Relaxed structures: P213 CoSi(100) on P-6m2 WC(10-10)

4 cells of CoSi(100) on 9 of WC(10-10), with [001] along [0001]; the film is strained by −0.4% and −2.9% in the plane and +1.6% along its normal. The learned potential PET-MAD placed the film on the substrate, for up to three pairs of terminations. DFT then relaxed up to 6 Å on each side of the interface, with the rest of the substrate held and the rest of the film rigid, and the same atoms of each slab alone.

The interface (45 C, 48 Co, 48 Si and 45 W atoms), relaxed in r2SCAN+rVV10:
186
Lattice="8.4986 0 0 0 8.7147 0 0 0 38.4" pbc="T T F"
W 2.83 0 7.091
W 5.663 0 7.091
W 8.496 0 7.091
W 2.83 2.904 7.091
W 5.663 2.904 7.091
W 8.496 2.904 7.091
W 2.83 5.809 7.091
W 5.663 5.809 7.091
W 8.496 5.809 7.091
C 1.413 1.452 7.818
C 4.246 1.452 7.818
C 7.079 1.452 7.818
C 1.413 4.357 7.818
C 4.246 4.357 7.818
C 7.079 4.357 7.818
C 1.413 7.262 7.818
C 4.246 7.262 7.818
C 7.079 7.262 7.818
W 2.831 1.452 9.522
W 5.664 1.452 9.522
W 8.497 1.452 9.522
W 2.831 4.357 9.522
W 5.664 4.357 9.522
W 8.497 4.357 9.522
W 2.831 7.262 9.522
W 5.664 7.262 9.522
W 8.497 7.262 9.522
C 1.411 0 10.379
C 4.244 0 10.379
C 7.077 0 10.379
C 1.411 2.905 10.379
C 4.244 2.905 10.379
C 7.077 2.905 10.379
C 1.411 5.81 10.379
C 4.244 5.81 10.379
C 7.077 5.81 10.379
W 0 0 12.053
W 2.833 0 12.053
W 5.666 0 12.053
W 0 2.905 12.053
W 2.833 2.905 12.053
W 5.666 2.905 12.053
W 0 5.81 12.053
W 2.833 5.81 12.053
W 5.666 5.81 12.053
C 1.416 1.452 12.891
C 4.249 1.452 12.891
C 7.082 1.452 12.891
C 1.416 4.357 12.891
C 4.249 4.357 12.891
C 7.082 4.357 12.891
C 1.416 7.262 12.891
C 4.249 7.262 12.891
C 7.082 7.262 12.891
W 0.005 1.455 14.569
W 2.832 1.454 14.575
W 5.668 1.454 14.565
W 0.003 4.361 14.561
W 2.833 4.362 14.572
W 5.667 4.361 14.562
W 0.003 7.261 14.56
W 2.833 7.26 14.569
W 5.666 7.262 14.563
C 1.427 2.912 15.414
C 4.246 2.918 15.401
C 7.088 2.909 15.408
C 1.408 5.812 15.392
C 4.251 5.813 15.387
C 7.084 5.812 15.373
C 1.426 8.712 15.411
C 4.246 8.704 15.399
C 7.087 8.713 15.414
W 5.682 5.815 17.049
W 8.479 5.813 17.028
W 0.002 0.008 17.08
W 5.669 0.027 17.085
W 2.84 2.933 17.1
W 5.668 2.885 17.078
W 8.498 2.904 17.082
W 2.861 5.816 17.073
W 2.84 8.693 17.088
C 4.224 1.451 17.638
C 1.417 1.462 17.735
C 7.192 1.456 17.848
C 4.29 4.42 17.839
C 1.372 4.439 17.858
C 1.381 7.202 17.853
C 4.287 7.21 17.855
C 7.078 4.301 18
C 7.073 7.309 18.033
Co 0.328 1.423 19.344
Co 4.503 5.769 19.349
Co 4.713 1.459 19.39
Co 0.716 5.795 19.394
Si 5.471 7.921 19.448
Si 1.325 3.555 19.515
Si 5.479 3.685 19.454
Si 1.321 8.041 19.522
Si 6.849 5.805 19.589
Si 2.553 1.375 20.217
Si 6.811 1.363 20.165
Co 7.65 3.778 20.162
Co 7.66 7.872 20.184
Co 3.398 3.531 20.372
Si 2.631 5.701 20.424
Co 3.407 8.013 20.366
Co 5.558 2.673 21.545
Co 5.536 6.99 21.523
Si 0.386 0.538 21.646
Co 1.25 2.661 21.612
Si 0.415 4.913 21.642
Co 1.268 7.05 21.6
Si 4.697 0.547 21.672
Si 4.718 4.89 21.657
Si 7.616 2.74 22.441
Si 7.587 7.048 22.429
Co 2.501 0.497 22.534
Co 6.771 0.49 22.519
Si 3.361 2.702 22.5
Co 6.763 4.832 22.547
Si 3.377 7.095 22.504
Co 2.527 4.845 22.563
Co 0.386 1.407 23.812
Co 4.651 1.397 23.822
Co 0.391 5.766 23.811
Co 4.652 5.762 23.814
Si 1.23 3.531 23.874
Si 5.495 3.528 23.876
Si 1.231 7.893 23.875
Si 5.502 7.885 23.864
Si 2.557 1.352 24.7
Si 6.806 1.352 24.7
Co 3.407 3.577 24.746
Co 7.656 3.577 24.746
Si 2.557 5.71 24.7
Si 6.806 5.71 24.7
Co 3.407 7.934 24.746
Co 7.656 7.934 24.746
Co 1.276 2.665 26.041
Co 5.526 2.665 26.041
Co 1.276 7.022 26.041
Co 5.526 7.022 26.041
Si 0.425 0.539 26.089
Si 4.674 0.539 26.089
Si 0.425 4.896 26.089
Si 4.674 4.896 26.089
Si 3.358 2.719 26.915
Si 7.607 2.719 26.915
Si 3.358 7.077 26.915
Si 7.607 7.077 26.915
Co 2.511 0.493 26.952
Co 6.76 0.493 26.952
Co 2.511 4.85 26.952
Co 6.76 4.85 26.952
Co 0.382 1.398 28.224
Co 4.632 1.398 28.224
Co 0.382 5.755 28.224
Co 4.632 5.755 28.224
Si 1.238 3.534 28.294
Si 5.488 3.534 28.294
Si 1.238 7.892 28.294
Si 5.488 7.892 28.294
Si 2.556 1.341 29.138
Si 6.806 1.341 29.138
Co 3.404 3.568 29.116
Co 7.654 3.568 29.116
Si 2.556 5.699 29.138
Si 6.806 5.699 29.138
Co 3.404 7.925 29.116
Co 7.654 7.925 29.116
Co 1.242 2.671 30.399
Co 5.492 2.671 30.399
Co 1.242 7.028 30.399
Co 5.492 7.028 30.399
Si 0.413 0.529 30.609
Si 4.662 0.529 30.609
Si 0.413 4.887 30.609
Si 4.662 4.887 30.609
Co 2.541 0.473 31.252
Co 6.79 0.473 31.252
Si 3.334 2.65 31.319
Si 7.584 2.65 31.319
Co 2.541 4.831 31.252
Co 6.79 4.831 31.252
Si 3.334 7.007 31.319
Si 7.584 7.007 31.319

The strained slab of P213 CoSi(100) alone (48 Co and 48 Si atoms), relaxed in r2SCAN+rVV10:
96
Lattice="8.4986 0 0 0 8.7147 0 0 0 25.6" pbc="T T F"
Co 0.451 1.477 6.908
Co 4.7 1.477 6.908
Si 1.243 3.655 6.869
Si 5.493 3.655 6.869
Co 0.451 5.835 6.908
Co 4.7 5.835 6.908
Si 1.243 8.013 6.869
Si 5.493 8.013 6.869
Si 2.581 1.411 7.562
Si 6.83 1.411 7.562
Si 2.581 5.768 7.562
Si 6.83 5.768 7.562
Co 3.395 3.627 7.75
Co 7.645 3.627 7.75
Co 3.395 7.985 7.75
Co 7.645 7.985 7.75
Si 0.462 0.592 9.041
Si 4.712 0.592 9.041
Co 1.311 2.728 9.03
Co 5.56 2.728 9.03
Si 0.462 4.949 9.041
Si 4.712 4.949 9.041
Co 1.311 7.085 9.03
Co 5.56 7.085 9.03
Co 2.539 0.528 9.933
Co 6.788 0.528 9.933
Si 3.395 2.751 9.884
Si 7.644 2.751 9.884
Co 2.539 4.886 9.933
Co 6.788 4.886 9.933
Si 3.395 7.109 9.884
Si 7.644 7.109 9.884
Co 0.423 1.431 11.23
Co 4.673 1.431 11.23
Co 0.423 5.789 11.23
Co 4.673 5.789 11.23
Si 1.269 3.564 11.277
Si 5.518 3.564 11.277
Si 1.269 7.922 11.277
Si 5.518 7.922 11.277
Si 2.585 1.389 12.106
Si 6.834 1.389 12.106
Si 2.585 5.746 12.106
Si 6.834 5.746 12.106
Co 3.435 3.614 12.152
Co 7.684 3.614 12.152
Co 3.435 7.971 12.152
Co 7.684 7.971 12.152
Co 1.305 2.702 13.447
Co 5.554 2.702 13.447
Co 1.305 7.059 13.447
Co 5.554 7.059 13.447
Si 0.453 0.576 13.495
Si 4.702 0.576 13.495
Si 0.453 4.933 13.495
Si 4.702 4.933 13.495
Si 3.386 2.756 14.322
Si 7.635 2.756 14.322
Si 3.386 7.114 14.322
Si 7.635 7.114 14.322
Co 2.539 0.53 14.359
Co 6.789 0.53 14.359
Co 2.539 4.887 14.359
Co 6.789 4.887 14.359
Co 0.411 1.435 15.63
Co 4.66 1.435 15.63
Co 0.411 5.792 15.63
Co 4.66 5.792 15.63
Si 1.267 3.571 15.7
Si 5.516 3.571 15.7
Si 1.267 7.929 15.7
Si 5.516 7.929 15.7
Si 2.585 1.378 16.545
Si 6.834 1.378 16.545
Co 3.433 3.605 16.523
Co 7.682 3.605 16.523
Si 2.585 5.736 16.545
Si 6.834 5.736 16.545
Co 3.433 7.962 16.523
Co 7.682 7.962 16.523
Co 1.27 2.708 17.806
Co 5.52 2.708 17.806
Co 1.27 7.065 17.806
Co 5.52 7.065 17.806
Si 0.441 0.566 18.016
Si 4.691 0.566 18.016
Si 0.441 4.924 18.016
Si 4.691 4.924 18.016
Co 2.569 0.51 18.658
Co 6.818 0.51 18.658
Si 3.363 2.687 18.725
Si 7.612 2.687 18.725
Co 2.569 4.868 18.658
Co 6.818 4.868 18.658
Si 3.363 7.044 18.725
Si 7.612 7.044 18.725
